Relaxed crystal structures

ZrTiS4 (P2/m), relaxed in r2SCAN+rVV10:
{"group": "P2/m", "cell": {"a": 6.149, "b": 3.549, "c": 5.789, "beta": 90.1}, "sites": [["Zr", "1a", 0, 0, 0], ["Ti", "1e", 0.5, 0.5, 0], ["S", "2m", 0.3467, 0, 0.2418], ["S", "2n", 0.8201, 0.5, 0.2497]]}

ZrTiSe4 (P2/c), relaxed in r2SCAN+rVV10:
{"group": "P2/c", "cell": {"a": 6.125, "b": 7.36, "c": 6.36, "beta": 89.77}, "sites": [["Ti", "2e", 0, 0.1248, 0.25], ["Zr", "2e", 0, 0.6295, 0.25], ["Se", "4g", 0.2481, 0.1154, 0.5749], ["Se", "4g", 0.2551, 0.6346, 0.5902]]}

PtZrSe4 (P-3m1), relaxed in r2SCAN+rVV10:
{"group": "P-3m1", "cell": {"a": 3.742, "c": 11.638}, "sites": [["Zr", "1a", 0, 0, 0], ["Pt", "1b", 0, 0, 0.5], ["Se", "2d", "1/3", "2/3", 0.1368], ["Se", "2d", "1/3", "2/3", 0.6109]]}

ZrNiH4 (I41/a), relaxed in r2SCAN+rVV10:
{"group": "I4_1/a", "origin": 2, "cell": {"a": 4.329, "c": 10.039}, "sites": [["Zr", "4b", 0, 0.25, 0.625], ["Ni", "4a", 0, 0.25, 0.125], ["H", "16f", 0.1588, 0.9864, 0.2138]]}

ZrGeP4 (I4/mcm), relaxed in r2SCAN+rVV10:
{"group": "I4/mcm", "cell": {"a": 6.96, "c": 9.409}, "sites": [["Zr", "4a", 0, 0, 0.25], ["Ge", "4b", 0, 0.5, 0.25], ["P", "16l", 0.1989, 0.6989, 0.118]]}

ZrTiSe4 (Imma), relaxed in r2SCAN+rVV10:
{"group": "Imma", "cell": {"a": 7.568, "b": 7.286, "c": 10.478}, "sites": [["Ti", "4a", 0, 0, 0], ["Zr", "4d", 0.25, 0.25, 0.75], ["Se", "8h", 0, 0.0097, 0.2461], ["Se", "8i", 0.2398, 0.25, 0.0049]]}

ZrTiSe4 (P2/c), relaxed in r2SCAN+rVV10:
{"group": "P2/c", "cell": {"a": 6.636, "b": 7.358, "c": 6.363, "beta": 108.42}, "sites": [["Ti", "2e", 0, 0.1257, 0.25], ["Zr", "2e", 0, 0.6304, 0.25], ["Se", "4g", 0.2415, 0.1154, 0.0044], ["Se", "4g", 0.2482, 0.635, 0.9902]]}

PtZrSe4 (P2/c), relaxed in r2SCAN+rVV10:
{"group": "P2/c", "cell": {"a": 6.154, "b": 7.209, "c": 6.437, "beta": 87.92}, "sites": [["Pt", "2e", 0, 0.1387, 0.25], ["Zr", "2e", 0, 0.607, 0.25], ["Se", "4g", 0.2275, 0.1064, 0.5695], ["Se", "4g", 0.2688, 0.6293, 0.5687]]}

PdZrTe4 (Pc), relaxed in r2SCAN:
{"group": "Pc", "cell": {"a": 6.725, "b": 7.801, "c": 6.907, "beta": 85.55}, "sites": [["Pd", "2a", 0, 0.1457, 0.24], ["Zr", "2a", 0.0134, 0.5978, 0.2707], ["Te", "2a", 0.2099, 0.1096, 0.5555], ["Te", "2a", 0.7851, 0.107, 0.9254], ["Te", "2a", 0.2885, 0.629, 0.5628], ["Te", "2a", 0.7366, 0.6279, 0.9495]]}
